Relaxed structures from a DFT study of an O vacancy near the interface of SiO2 on Si3N4

They can include metastable forms and reference structures, such as a clean host or a free molecule. Learned potentials proposed many of the starting structures, and made any amorphous part.

A periodic cell (H11N81O74Si97, charge +2), relaxed in r2SCAN:
263
Lattice="11.3 0 0 0 11.3 0 0.0291 0.0511 25.4063" pbc="T T T"
O 6.305 10.127 0.126
Si 6.883 8.611 0.236
N 1.804 6.457 0.334
Si 3.213 9.703 0.277
O 10.526 10.58 0.32
O 8.977 5.9 0.385
N 10.722 7.858 0.437
Si 9.646 2.234 0.664
O 4.994 5.927 0.812
N 4.193 8.351 0.81
O 11.089 2.936 0.942
N 1.679 9.248 0.865
Si 1.163 2.007 1.052
Si 6.116 4.792 1.077
N 3.776 11.123 1.075
N 8.307 3.07 1.262
Si 3.482 3.818 1.321
Si 5.511 10.903 1.257
Si 10.017 6.604 1.396
N 6.263 1.027 1.605
O 2.559 2.531 1.69
N 5.09 3.505 1.734
N 9.276 0.854 1.842
N 6.64 7.962 1.843
Si 1.543 6.124 1.95
Si 10.636 11.109 1.873
Si 7.778 1.571 2.049
N 11.216 5.505 1.997
N 0.68 0.878 2.226
N 2.73 4.958 2.34
N 7.113 5.26 2.435
Si 5.032 8.396 2.36
Si 1.313 9.177 2.56
Si 5.526 2.147 2.719
Si 8.042 3.864 2.76
N 5.198 10.043 2.783
Si 7.412 6.898 2.926
N 9.159 7.072 2.923
H 10.279 9.039 2.921
N 10.992 9.759 2.859
Si 3.754 11.016 2.871
N 1.497 7.532 3.072
N 7.093 2.525 3.4
Si 10.992 4.614 3.437
H 3.664 6.844 3.455
N 2.389 10.173 3.502
N 4.312 1.252 3.63
N 9.485 3.866 3.713
N 4.432 7.456 3.69
Si 0.714 1.696 3.826
N 0.884 3.428 3.754
Si 2.396 4.236 3.847
H 9.692 1.602 3.905
N 10.47 1.307 4.471
Si 9.695 6.726 4.55
N 6.862 7.255 4.607
N 2.441 5.661 4.742
N 11.186 5.986 4.653
Si 1.368 6.913 4.713
N 1.958 1.134 4.91
N 3.439 3.507 5
Si 3.532 1.843 5.101
Si 1.901 10.705 5.082
H 7.415 2.4 5.204
Si 5.251 7.135 5.157
N 8.538 5.522 5.261
Si 9.059 3.912 5.415
N 0.34 10.384 5.671
Si 10.296 0.293 5.772
N 9.276 7.786 5.856
N 8.065 2.656 5.961
Si 3.313 4.959 5.969
N 4.879 5.632 6.045
Si 7.824 6.831 5.984
N 1.861 7.694 6.212
N 3.094 10.132 6.224
H 10.923 4.898 6.305
N 8.929 10.682 6.287
H 5.578 10.631 6.41
N 10.231 4.218 6.616
N 5.074 8.219 6.555
N 4.2 1.513 6.679
Si 3.353 8.517 6.782
Si 9.309 9.089 6.906
Si 4.31 11.113 6.961
N 10.767 0.851 7.294
N 2.281 5.16 7.379
N 7.018 6.538 7.438
Si 0.386 10.63 7.37
Si 5.809 5.245 7.463
Si 7.474 2.465 7.559
N 6.075 3.523 7.655
Si 1.824 6.787 7.737
N 7.712 9.153 7.761
Si 8.002 10.892 7.773
N 6.814 0.853 7.93
Si 6.355 8.12 7.89
N 10.764 9.295 7.953
Si 4.675 2.532 8.087
N 1.654 0.2 8.15
N 0.568 3.168 8.273
Si 10.233 3.801 8.262
N 3.183 7.678 8.321
Si 0.548 1.482 8.403
N 8.932 2.707 8.518
Si 1.965 4.07 8.65
N 4.245 10.821 8.687
N 3.256 3.069 8.88
N 4.904 5.522 8.864
N 0.58 6.944 8.932
Si 5.678 0.361 9.249
N 8.901 11.181 9.217
Si 0.238 8.599 9.294
Si 2.63 10.944 9.428
Si 4.307 6.996 9.465
N 5.627 8.13 9.474
Si 9.432 1.477 9.632
H 5.244 4.948 9.629
N 10.195 4.888 9.575
N 5.106 1.853 9.706
N 1.728 9.499 9.824
N 11.134 1.282 9.974
H 9.346 4.862 10.122
N 1.686 4.821 10.177
Si 0.233 5.751 10.215
N 6.492 10.641 10.298
Si 3.583 2.291 10.429
N 2.462 0.964 10.673
Si 8.066 11.189 10.719
N 10.916 8.703 10.888
Si 5.872 9.136 10.85
N 8.494 1.582 11.035
N 3.849 6.471 11.044
H 8.794 7.09 11.021
Si 0.706 0.838 11.391
Si 2.9 5.009 11.383
Si 1.21 9.173 11.442
N 3.636 3.46 11.725
N 11.157 6.283 11.837
Si 9.955 7.573 11.78
O 7.03 8.738 11.941
N 4.457 9.164 11.869
N 1.096 10.64 12.231
Si 3.776 7.632 12.32
N 8.672 10.75 12.279
N 2.055 8.004 12.397
Si 9.118 1.147 12.563
N 10.854 1.501 12.63
O 2.191 5.408 12.804
O 5.526 4.745 12.974
Si 1.136 6.636 12.958
Si 7.37 9.947 13.022
N 6.017 11.089 13.023
Si 4.464 3.527 13.302
N 9.583 8.176 13.332
Si 4.495 10.262 13.29
O 5.375 2.251 13.632
H 10.19 8.952 13.584
Si 2.12 10.728 13.621
O 8.042 1.638 13.71
N 4.646 7.083 13.764
Si 5.98 5.963 13.945
O 7.434 6.745 13.905
Si 6.489 1.155 13.972
O 1.748 0.922 14.097
Si 0.332 1.751 14.126
O 0.894 3.233 14.424
O 0.797 7.028 14.499
Si 8.378 7.948 14.535
O 3.472 3.686 14.609
N 7.493 9.433 14.655
O 1.593 9.618 14.686
N 4.793 9.595 14.898
O 10.576 1.273 15.249
Si 4.485 7.95 15.26
O 6.15 5.173 15.355
Si 1.517 8.174 15.435
O 6.373 0.54 15.481
Si 2.125 3.38 15.504
Si 6.246 10.209 15.658
O 3.007 7.687 15.82
O 9.092 7.827 15.972
O 5.606 7.429 16.332
O 2.211 1.982 16.383
O 1.61 4.568 16.512
Si 10.296 1.843 16.746
Si 6.316 6.001 16.738
O 10.553 3.42 16.803
O 0.773 8.404 16.833
O 10.538 5.922 16.87
O 8.771 1.561 17.129
Si 0.153 4.664 17.28
O 7.822 6.14 17.322
Si 9.289 6.856 17.254
O 6.119 9.961 17.257
Si 1.652 1.008 17.597
O 1.933 10.688 17.553
O 0.053 1.136 17.73
O 5.48 5.171 17.796
Si 1.198 9.333 18.108
O 4.74 2.802 18.39
Si 8 1.801 18.526
O 7.316 3.274 18.577
Si 5.853 10.777 18.645
O 6.87 0.699 18.681
O 9.636 7.556 18.682
O 4.41 0.181 18.817
Si 5.842 3.934 18.76
O 11.082 9.747 18.774
O 2.343 1.637 18.902
O 0.331 4.686 18.873
O 2.101 8.422 19.131
Si 3.921 1.675 19.213
Si 9.977 8.875 19.573
O 9.057 1.522 19.709
O 8.57 9.621 19.807
O 6.047 9.836 19.955
O 5.761 4.625 20.214
O 3.825 6.549 20.171
Si 0.686 4.861 20.435
Si 2.467 7.433 20.386
O 4.06 2.173 20.742
O 1.867 3.797 20.733
O 1.243 6.383 20.669
Si 7.376 9.861 20.886
Si 4.834 5.633 21.077
O 10.614 8.741 21.072
Si 8.962 1.001 21.239
O 10.654 4.517 21.339
O 7.653 0.05 21.512
Si 3.169 3.266 21.533
O 10.234 0.07 21.612
O 2.793 8.374 21.682
O 3.982 4.595 21.998
O 5.777 6.581 21.965
O 7.297 8.728 22.047
O 8.943 2.401 22.058
Si 10.835 9.969 22.137
O 1.115 10.264 22.386
Si 10.037 3.523 22.488
O 2.677 2.455 22.821
Si 6.822 7.401 22.866
Si 2.164 9.162 22.931
O 11.274 2.637 23.025
O 8.089 6.46 23.274
O 10.117 9.463 23.498
Si 1.407 2.908 23.671
O 9.341 4.296 23.746
O 1.443 4.593 23.756
O 1.245 8.114 23.776
O 3.68 6.535 24.001
O 3.22 9.761 24.036
Si 8.326 5.346 24.437
N 6.129 7.762 24.404
Si 2.544 5.482 24.56
H 9.559 1.759 24.717
O 1.52 1.854 24.91
O 6.91 4.754 25.026
Si 4.71 7.149 25.122
Si 9.968 9.264 25.08
O 3.369 4.228 25.183
Si 1.072 7.967 25.366
O 8.458 8.886 25.395

A periodic cell (H11N81O74Si97, charge +2), relaxed in HSE06:
263
Lattice="11.3 0 0 0 11.3 0 0.0291 0.0511 25.4063" pbc="T T T"
O 6.29 10.15 0.141
Si 6.859 8.632 0.233
Si 3.21 9.732 0.31
O 10.489 10.594 0.344
O 9.037 5.867 0.357
N 1.784 6.475 0.351
N 10.711 7.88 0.447
Si 9.629 2.263 0.707
O 5.003 5.916 0.779
N 4.186 8.366 0.806
N 1.672 9.272 0.887
O 11.075 2.964 0.97
Si 1.148 2.045 1.077
Si 6.138 4.795 1.067
N 3.769 11.149 1.098
N 8.288 3.099 1.303
Si 3.482 3.846 1.339
Si 5.502 10.913 1.289
Si 10.009 6.617 1.405
N 6.264 1.035 1.643
O 2.546 2.567 1.708
N 5.092 3.518 1.728
N 6.618 7.971 1.822
N 9.265 0.886 1.851
Si 10.618 11.139 1.895
N 11.206 5.524 2.019
Si 1.525 6.145 1.973
Si 7.771 1.6 2.089
N 0.672 0.9 2.233
N 2.727 4.988 2.354
N 7.109 5.291 2.425
Si 5.022 8.42 2.361
Si 1.295 9.204 2.577
Si 5.516 2.164 2.729
Si 8.026 3.901 2.804
N 5.19 10.055 2.808
Si 7.385 6.931 2.937
N 9.14 7.117 2.893
H 10.268 9.066 2.931
N 10.979 9.788 2.877
Si 3.748 11.024 2.886
N 1.467 7.556 3.086
N 7.071 2.554 3.428
H 3.627 6.864 3.44
Si 10.972 4.632 3.461
N 2.369 10.196 3.525
N 4.298 1.273 3.646
N 9.482 3.863 3.748
N 4.384 7.486 3.675
Si 0.698 1.717 3.828
N 0.868 3.444 3.755
Si 2.372 4.253 3.85
H 9.716 1.888 4.086
N 10.457 1.326 4.473
Si 9.64 6.735 4.522
N 6.807 7.39 4.575
N 11.142 6.013 4.657
Si 1.323 6.928 4.718
N 2.387 5.673 4.751
N 1.94 1.159 4.917
N 3.419 3.537 5.006
Si 3.507 1.874 5.097
N 8.425 5.573 5.114
Si 5.222 7.211 5.134
Si 1.866 10.738 5.091
H 7.409 2.491 5.178
Si 9.021 4.043 5.455
N 0.303 10.454 5.705
Si 10.271 0.35 5.79
N 9.247 7.798 5.848
Si 7.768 6.861 5.909
N 8.035 2.741 5.96
Si 3.286 4.995 5.963
N 4.84 5.684 6.027
N 1.835 7.704 6.222
N 3.023 10.157 6.259
N 8.911 10.708 6.268
H 10.823 5.043 6.354
N 5.034 8.287 6.539
H 5.509 10.681 6.455
N 4.135 1.548 6.704
N 10.156 4.346 6.665
Si 3.327 8.535 6.782
Si 9.283 9.104 6.882
Si 4.224 11.147 6.97
N 10.694 0.881 7.362
N 2.274 5.181 7.401
Si 5.765 5.292 7.424
N 6.981 6.57 7.391
Si 0.336 10.674 7.4
Si 7.429 2.529 7.534
N 6.016 3.561 7.663
Si 1.82 6.807 7.744
N 7.665 9.188 7.725
Si 7.935 10.915 7.69
Si 6.305 8.149 7.797
N 6.764 0.895 7.915
N 10.746 9.317 7.979
Si 4.622 2.57 8.09
N 1.604 0.238 8.19
N 0.54 3.195 8.325
Si 10.22 3.859 8.254
N 3.147 7.722 8.333
Si 0.513 1.53 8.436
N 8.895 2.771 8.494
Si 1.922 4.09 8.655
N 4.172 10.852 8.708
N 3.2 3.069 8.914
N 4.883 5.554 8.857
N 0.59 6.98 8.976
N 8.844 11.191 9.144
Si 5.601 0.401 9.19
Si 0.241 8.627 9.306
Si 4.28 7.033 9.418
N 5.617 8.153 9.437
Si 9.418 1.483 9.488
Si 2.574 10.994 9.462
N 10.193 4.915 9.624
H 5.285 5.013 9.613
N 5.053 1.87 9.72
N 1.705 9.573 9.927
N 11.063 1.27 9.999
H 9.326 4.921 10.14
N 1.683 4.862 10.198
Si 0.227 5.785 10.235
N 6.41 10.69 10.279
Si 3.528 2.298 10.441
Si 7.945 11.307 10.544
N 2.388 0.955 10.778
Si 5.9 9.149 10.759
N 8.357 1.654 10.885
N 10.902 8.717 10.896
N 3.857 6.53 11.031
Si 2.934 5.043 11.338
Si 0.602 0.859 11.432
H 8.775 7.182 11.435
Si 1.192 9.237 11.504
N 3.682 3.508 11.701
H 9.578 10.246 11.806
N 11.189 6.309 11.906
Si 10.071 7.654 11.922
O 7.062 8.796 11.913
N 4.485 9.197 11.874
N 8.764 10.807 12.085
Si 3.753 7.636 12.325
Si 9.071 1.365 12.36
N 0.682 10.625 12.38
N 2.051 8.048 12.483
N 10.726 1.696 12.555
O 2.292 5.432 12.801
O 5.579 4.793 13.016
Si 1.19 6.6 12.987
Si 7.56 9.934 12.992
N 6.24 11.102 12.968
Si 4.96 10.062 13.225
Si 4.499 3.555 13.254
N 9.887 8.604 13.42
O 5.417 2.246 13.514
O 8.068 1.685 13.594
N 4.747 7.156 13.731
Si 11.137 9.977 13.796
Si 6.548 1.216 13.924
Si 6.123 6.061 13.9
O 7.604 6.902 13.868
Si 11.109 1.573 14.214
O 1.317 2.138 14.263
O 10.62 11.311 14.544
O 3.479 3.554 14.56
O 0.835 6.752 14.565
Si 8.61 8.063 14.557
N 7.642 9.513 14.655
O 0.932 9.341 14.771
N 4.877 9.665 14.838
Si 4.496 7.992 15.219
O 10.253 2.422 15.269
O 6.326 5.301 15.306
O 6.437 0.604 15.422
Si 2.234 2.881 15.407
Si 1.373 7.975 15.504
O 2.975 7.881 15.64
Si 6.354 10.285 15.644
O 9.294 7.746 15.964
O 2.647 1.559 16.284
O 1.367 3.964 16.324
O 5.541 7.458 16.342
Si 6.333 6.052 16.733
Si 10.257 1.962 16.834
O 10.467 5.628 16.845
O 0.863 8.032 17.014
O 0.189 0.942 17.068
O 8.788 1.421 17.154
O 6.163 9.999 17.207
O 7.812 6.247 17.34
Si 9.366 6.741 17.262
Si 1.758 0.743 17.415
Si 0.193 4.488 17.407
O 1.968 10.429 17.522
O 10.532 3.243 17.745
O 5.486 5.111 17.682
Si 1.234 9.125 18.183
O 4.652 2.793 18.378
Si 7.99 1.759 18.522
O 7.276 3.217 18.475
Si 5.835 10.77 18.63
O 4.379 0.147 18.724
O 6.832 0.695 18.69
Si 5.81 3.888 18.692
O 9.742 7.428 18.68
O 2.244 1.493 18.763
O 0.734 4.998 18.823
O 11.107 9.624 18.759
Si 3.822 1.62 19.141
O 2.147 8.339 19.259
Si 9.989 8.776 19.581
O 9.048 1.484 19.692
O 8.555 9.486 19.748
O 6.046 9.808 19.905
O 5.795 4.609 20.124
O 3.875 6.504 20.239
Si 0.792 4.89 20.453
Si 2.543 7.393 20.533
O 3.951 2.039 20.685
O 1.906 3.752 20.713
Si 7.382 9.798 20.843
O 1.332 6.363 20.899
Si 4.897 5.554 21.087
O 10.595 8.697 21.085
Si 8.985 0.96 21.226
O 10.69 4.469 21.209
Si 3.18 3.185 21.529
O 7.686 11.285 21.453
O 10.255 11.323 21.562
O 2.894 8.382 21.769
O 8.986 2.369 22.019
O 4.076 4.462 21.957
O 5.843 6.473 21.986
O 7.26 8.683 21.998
Si 10.849 9.936 22.14
O 1.133 10.226 22.332
Si 10.064 3.524 22.424
O 2.68 2.433 22.839
Si 6.824 7.381 22.883
O 11.305 2.671 22.985
Si 2.189 9.182 22.973
O 8.119 6.5 23.297
O 10.137 9.486 23.511
O 9.338 4.326 23.635
Si 1.418 2.934 23.683
O 1.462 4.613 23.733
O 1.255 8.148 23.805
O 3.667 6.537 24.009
O 3.207 9.826 24.068
Si 8.356 5.348 24.422
N 6.106 7.784 24.385
Si 2.529 5.503 24.586
H 9.544 1.834 24.74
O 1.494 1.901 24.928
O 6.941 4.761 25.011
Si 4.701 7.161 25.127
Si 9.95 9.279 25.097
O 3.335 4.238 25.201
Si 1.064 7.995 25.394
O 8.432 8.889 25.35

A periodic cell (H11N81O74Si97, charge +1, net moment 1 μB), relaxed in HSE06:
263
Lattice="11.3 0 0 0 11.3 0 0.0291 0.0511 25.4063" pbc="T T T"
O 6.291 10.148 0.142
Si 6.86 8.629 0.234
Si 3.211 9.727 0.312
O 10.491 10.592 0.339
O 9.038 5.869 0.355
N 1.783 6.471 0.355
N 10.71 7.877 0.448
Si 9.628 2.26 0.707
O 5.008 5.913 0.778
N 4.188 8.363 0.808
N 1.673 9.268 0.888
O 11.075 2.96 0.962
Si 1.149 2.041 1.072
Si 6.142 4.792 1.069
N 3.771 11.145 1.097
N 8.292 3.098 1.31
Si 3.483 3.843 1.339
Si 5.503 10.911 1.292
Si 10.008 6.615 1.409
N 6.266 1.033 1.642
O 2.548 2.562 1.702
N 5.093 3.515 1.727
N 9.263 0.881 1.845
N 6.619 7.968 1.823
Si 10.618 11.137 1.892
N 11.204 5.519 2.022
Si 1.523 6.141 1.977
Si 7.772 1.599 2.093
N 0.672 0.897 2.227
N 2.724 4.982 2.352
N 7.111 5.288 2.427
Si 5.024 8.416 2.366
Si 1.296 9.2 2.58
Si 5.515 2.16 2.731
Si 8.028 3.9 2.815
N 5.192 10.052 2.807
Si 7.385 6.929 2.945
N 9.14 7.116 2.894
H 10.267 9.064 2.934
N 10.978 9.784 2.871
Si 3.748 11.022 2.889
N 1.466 7.552 3.087
N 7.07 2.551 3.43
H 3.621 6.87 3.449
Si 10.97 4.631 3.47
N 2.37 10.193 3.523
N 4.299 1.27 3.643
N 4.387 7.483 3.677
Si 0.698 1.711 3.829
N 0.866 3.439 3.752
N 9.481 3.86 3.759
Si 2.371 4.249 3.852
H 9.722 1.904 4.106
N 10.456 1.314 4.465
Si 9.639 6.735 4.528
N 6.806 7.391 4.575
N 2.388 5.669 4.746
N 11.141 6.011 4.658
Si 1.324 6.925 4.725
N 1.943 1.154 4.91
N 3.419 3.534 5.002
Si 3.508 1.871 5.101
N 8.421 5.575 5.11
Si 5.222 7.211 5.144
Si 1.867 10.733 5.096
H 7.411 2.488 5.196
Si 9.017 4.049 5.47
N 0.304 10.447 5.699
Si 10.27 0.343 5.792
N 9.247 7.797 5.848
Si 7.765 6.864 5.914
N 8.039 2.743 5.971
Si 3.286 4.993 5.967
N 4.84 5.68 6.025
N 1.836 7.701 6.22
N 3.026 10.153 6.254
N 8.909 10.704 6.27
H 10.806 5.063 6.388
H 5.508 10.681 6.447
N 5.036 8.286 6.54
N 4.138 1.547 6.698
N 10.139 4.361 6.688
Si 3.329 8.531 6.789
Si 9.283 9.102 6.889
Si 4.226 11.145 6.972
N 10.7 0.878 7.351
N 2.269 5.175 7.395
Si 5.763 5.289 7.431
N 6.979 6.567 7.39
Si 0.335 10.669 7.399
Si 7.43 2.522 7.548
N 6.017 3.557 7.663
Si 1.819 6.801 7.747
N 7.667 9.182 7.721
Si 7.936 10.911 7.703
Si 6.303 8.147 7.819
N 6.764 0.892 7.913
N 10.748 9.311 7.975
Si 4.623 2.565 8.096
N 1.601 0.235 8.186
N 0.538 3.19 8.323
Si 10.217 3.853 8.275
N 3.147 7.715 8.33
Si 0.506 1.524 8.442
N 8.896 2.761 8.509
Si 1.922 4.085 8.658
N 4.168 10.854 8.701
N 3.201 3.066 8.91
N 4.877 5.554 8.856
N 0.585 6.973 8.967
Si 5.602 0.392 9.198
N 8.843 11.183 9.153
Si 0.243 8.622 9.309
Si 4.282 7.036 9.431
N 5.613 8.154 9.44
Si 9.403 1.475 9.521
Si 2.571 10.991 9.463
N 10.194 4.913 9.637
H 5.267 5.006 9.613
N 5.05 1.864 9.717
N 1.703 9.569 9.917
N 11.055 1.266 10
N 1.691 4.863 10.193
H 9.346 4.891 10.183
Si 0.234 5.784 10.244
N 6.408 10.67 10.261
Si 3.525 2.296 10.446
Si 7.941 11.271 10.562
N 2.374 0.96 10.76
Si 5.859 9.147 10.799
N 8.349 1.626 10.904
N 10.914 8.702 10.895
N 3.855 6.535 11.035
Si 2.942 5.049 11.342
Si 0.594 0.842 11.435
H 8.788 7.182 11.46
Si 1.208 9.225 11.504
N 3.69 3.51 11.695
N 11.202 6.302 11.91
Si 10.087 7.652 11.938
O 7.057 8.783 11.895
N 4.48 9.211 11.866
H 9.508 10.188 11.901
N 8.706 10.782 12.122
Si 3.792 7.679 12.319
Si 9.05 1.322 12.387
N 0.684 10.613 12.372
N 2.062 8.041 12.479
N 10.711 1.667 12.556
O 2.284 5.41 12.799
O 5.585 4.81 12.992
Si 1.209 6.599 12.988
Si 7.407 9.948 12.994
N 6.174 11.135 12.959
Si 4.625 10.357 13.217
Si 4.512 3.573 13.253
N 9.94 8.59 13.436
O 5.441 2.295 13.55
O 8.065 1.686 13.615
N 4.755 7.152 13.723
Si 11.162 9.96 13.8
Si 6.533 1.208 13.922
Si 6.128 6.079 13.884
O 7.623 6.903 13.859
Si 11.113 1.558 14.21
O 1.311 2.151 14.253
Si 8.608 8.091 14.536
O 3.473 3.575 14.553
O 0.859 6.749 14.569
N 7.627 9.516 14.637
O 10.655 11.296 14.558
O 0.974 9.345 14.774
N 4.878 9.674 14.821
Si 4.526 8.035 15.189
O 10.257 2.409 15.266
O 6.338 5.301 15.286
O 6.432 0.605 15.426
Si 2.232 2.895 15.388
Si 1.417 7.973 15.496
O 3.008 7.858 15.647
Si 6.311 10.275 15.606
O 9.28 7.77 15.959
O 2.638 1.58 16.282
O 1.361 3.974 16.315
O 5.556 7.464 16.328
Si 6.336 6.063 16.706
Si 10.257 1.964 16.83
O 10.469 5.648 16.835
O 0.884 8.038 17.007
O 0.189 0.952 17.092
O 8.794 1.416 17.161
Si 9.358 6.757 17.24
O 6.178 10.006 17.195
O 7.815 6.241 17.333
Si 1.762 0.757 17.41
Si 0.187 4.499 17.387
O 1.974 10.443 17.527
O 10.52 3.258 17.73
O 5.498 5.115 17.666
Si 1.242 9.133 18.168
O 4.662 2.801 18.378
Si 7.993 1.759 18.522
O 7.286 3.22 18.48
Si 5.846 10.767 18.603
O 4.389 0.151 18.719
O 6.837 0.698 18.713
Si 5.821 3.899 18.676
O 9.738 7.435 18.669
O 2.255 1.5 18.762
O 0.727 4.997 18.814
O 11.114 9.627 18.754
Si 3.835 1.622 19.131
O 2.146 8.352 19.262
Si 9.993 8.779 19.566
O 9.052 1.491 19.698
O 8.564 9.496 19.75
O 6.049 9.81 19.893
O 5.8 4.619 20.113
O 3.875 6.51 20.234
Si 0.789 4.89 20.439
Si 2.541 7.397 20.523
O 3.955 2.041 20.68
O 1.901 3.753 20.711
Si 7.379 9.802 20.831
O 1.331 6.362 20.89
Si 4.898 5.557 21.074
O 10.597 8.697 21.077
Si 8.984 0.959 21.225
O 10.689 4.469 21.206
Si 3.181 3.187 21.517
O 7.686 11.284 21.458
O 10.254 11.324 21.57
O 2.892 8.375 21.771
O 4.076 4.466 21.945
O 8.986 2.367 22.027
O 5.839 6.473 21.986
O 7.256 8.685 21.991
Si 10.846 9.931 22.134
O 1.13 10.221 22.337
Si 10.065 3.525 22.419
O 2.684 2.439 22.833
Si 6.821 7.384 22.877
O 11.306 2.675 22.984
Si 2.187 9.176 22.973
O 8.116 6.502 23.295
O 10.137 9.476 23.507
O 9.341 4.331 23.631
Si 1.421 2.936 23.678
O 1.464 4.615 23.736
O 1.256 8.142 23.808
O 3.668 6.537 24.012
O 3.206 9.82 24.068
Si 8.357 5.351 24.42
N 6.107 7.785 24.384
Si 2.531 5.503 24.589
H 9.536 1.838 24.738
O 1.498 1.901 24.923
O 6.945 4.757 25.012
Si 4.705 7.16 25.129
Si 9.952 9.275 25.095
O 3.339 4.238 25.201
Si 1.064 7.991 25.397
O 8.433 8.889 25.351
